Relaxed crystal structures

TcF4 (Fdd2), relaxed in r2SCAN:
{"group": "Fdd2", "cell": {"a": 9.861, "b": 9.481, "c": 5.707}, "sites": [["Tc", "8a", 0, 0, 0], ["F", "16b", 0.1537, 0.1343, -0.0041], ["F", "16b", 0.9129, 0.1114, 0.2177]]}

TcF4 (Cmce), relaxed in r2SCAN:
{"group": "Cmce", "cell": {"a": 5.661, "b": 9.653, "c": 4.764}, "sites": [["Tc", "4a", 0, 0, 0], ["F", "8e", 0.25, 0.0764, 0.25], ["F", "8f", 0, 0.1585, 0.773]]}

TcOF2 (Cc), relaxed in r2SCAN:
{"group": "Cc", "cell": {"a": 8.938, "b": 5.056, "c": 5.415, "beta": 122.56}, "sites": [["Tc", "4a", 0, 0.2733, 0], ["O", "4a", 0.9553, 0.4473, 0.2508], ["F", "4a", 0.0717, 0.9414, 0.2562], ["F", "4a", 0.2576, 0.3851, 0.2502]]}

TcCl2F2 (P-421m), relaxed in r2SCAN:
{"group": "P-42_1m", "cell": {"a": 5.018, "c": 7.502}, "sites": [["Tc", "2c", 0, 0.5, 0.108], ["Cl", "4e", 0.2238, 0.7238, 0.3159], ["F", "4e", 0.2212, 0.7212, 0.9185]]}

TcCl2F2 (I-42m), relaxed in r2SCAN:
{"group": "I-42m", "cell": {"a": 5.01, "c": 15.422}, "sites": [["Tc", "4e", 0, 0, 0.1972], ["Cl", "8i", 0.2244, 0.2244, 0.0963], ["F", "8i", 0.2208, 0.2208, 0.2897]]}

TcClF3 (P-4c2), relaxed in r2SCAN:
{"group": "P-4c2", "cell": {"a": 6.989, "c": 15.89}, "sites": [["Tc", "8j", 0.2519, 0.2548, 0.0492], ["Cl", "8j", 0.2473, 0.0455, 0.1539], ["F", "8j", 0.2435, 0.4628, 0.1203], ["F", "8j", 0.2589, 0.4653, 0.9552], ["F", "8j", 0.2571, 0.0317, 0.9639]]}

TcF4 (I-42m), relaxed in r2SCAN:
{"group": "I-42m", "cell": {"a": 4.906, "c": 12.233}, "sites": [["Tc", "4e", 0, 0, 0.1888], ["F", "8i", 0.198, 0.198, 0.089], ["F", "8i", 0.2148, 0.2148, 0.3047]]}

TcClF3 (P-4n2), relaxed in r2SCAN:
{"group": "P-4n2", "cell": {"a": 6.99, "c": 15.749}, "sites": [["Tc", "8i", 0.2518, 0.2548, 0.0496], ["Cl", "8i", 0.245, 0.0454, 0.1552], ["F", "8i", 0.245, 0.4628, 0.1214], ["F", "8i", 0.2584, 0.4654, 0.9547], ["F", "8i", 0.2576, 0.0317, 0.9636]]}

NiTcF6 (P42nm), relaxed in r2SCAN:
{"group": "P4_2nm", "cell": {"a": 4.766, "c": 8.881}, "sites": [["Tc", "2a", 0, 0, 0], ["Ni", "2a", 0, 0, 0.3462], ["F", "4c", 0.2885, 0.2885, 1.0012], ["F", "4c", 0.2953, 0.2953, 0.3456], ["F", "4c", 0.3133, 0.3133, 0.6671]]}

MnTcF6 (P42nm), relaxed in r2SCAN:
{"group": "P4_2nm", "cell": {"a": 4.968, "c": 9.113}, "sites": [["Tc", "2a", 0, 0, 0], ["Mn", "2a", 0, 0, 0.3519], ["F", "4c", 0.2766, 0.2766, 0.9985], ["F", "4c", 0.2986, 0.2986, 0.3532], ["F", "4c", 0.3184, 0.3184, 0.661]]}

PdTcF6 (P42nm), relaxed in HSE06:
{"group": "P4_2nm", "cell": {"a": 4.997, "c": 9.395}, "sites": [["Tc", "2a", 0, 0, 0], ["Pd", "2a", 0, 0, 0.3465], ["F", "4c", 0.2736, 0.2736, 0.0033], ["F", "4c", 0.3081, 0.3081, 0.353], ["F", "4c", 0.319, 0.319, 0.6542]]}
